Relaxed structures: Fm-3m LaN(100) on Pnma MoO3(100)

1 cell of LaN(100) on 1 of MoO3(100), with [01-1] along [010]; the film is strained by +4.3% and −1.4% in the plane and −0.7% along its normal. The learned potential PET-MAD placed the film on the substrate, for up to three pairs of terminations. DFT then relaxed up to 6 Å on each side of the interface, with the rest of the substrate held and the rest of the film rigid, and the same atoms of each slab alone.

The interface (9 La, 6 Mo, 9 N and 18 O atoms), relaxed in r2SCAN+rVV10:
42
Lattice="3.6869 0 0 0 3.9015 0 0 0 56" pbc="T T F"
O 0.919 0.112 6.661
Mo 0.919 0.282 8.318
O 0.918 2.015 8.534
O 2.762 3.886 8.859
O 0.917 0.001 10.696
O 2.76 1.88 10.995
Mo 2.764 3.609 11.223
O 2.765 3.767 12.888
O 0.922 1.817 13.483
Mo 0.922 1.651 15.149
O 0.922 3.819 15.371
O 2.765 1.95 15.679
O 0.922 1.951 17.5
O 2.765 0.082 17.808
Mo 2.765 2.25 18.03
O 2.765 2.085 19.696
O 0.922 0.134 20.291
Mo 0.917 0.307 21.952
O 0.914 2.042 22.162
O 2.759 0.034 22.506
O 0.913 3.878 24.28
O 2.759 1.926 24.691
Mo 2.758 3.763 24.812
O 2.763 3.869 26.543
La 0.815 3.893 28.516
N 2.231 1.944 28.879
La 2.627 1.942 31.173
N 0.68 3.894 31.23
N 2.566 1.941 33.794
La 0.723 3.892 33.794
La 2.566 1.941 36.421
N 0.723 3.892 36.421
N 2.566 1.941 39.048
La 0.723 3.892 39.048
La 2.566 1.941 41.675
N 0.723 3.892 41.675
N 2.566 1.941 44.301
La 0.723 3.892 44.301
La 2.576 1.959 46.865
N 0.716 3.9 46.929
N 2.541 1.711 49.281
La 0.731 0.07 49.375

The strained slab of Fm-3m LaN(100) alone (9 La and 9 N atoms), relaxed in r2SCAN+rVV10:
18
Lattice="3.6869 0 0 0 3.9015 0 0 0 34.56" pbc="T T F"
La 0.702 3.802 6.853
N 2.546 2.191 6.996
N 0.701 3.878 9.31
La 2.547 1.918 9.385
N 2.546 1.944 12.023
La 0.702 3.895 12.023
La 2.546 1.944 14.65
N 0.702 3.895 14.65
N 2.546 1.944 17.277
La 0.702 3.895 17.277
La 2.546 1.944 19.904
N 0.702 3.895 19.904
N 2.546 1.944 22.53
La 0.702 3.895 22.53
La 2.556 1.962 25.094
N 0.696 0.002 25.158
N 2.521 1.714 27.51
La 0.711 0.073 27.604
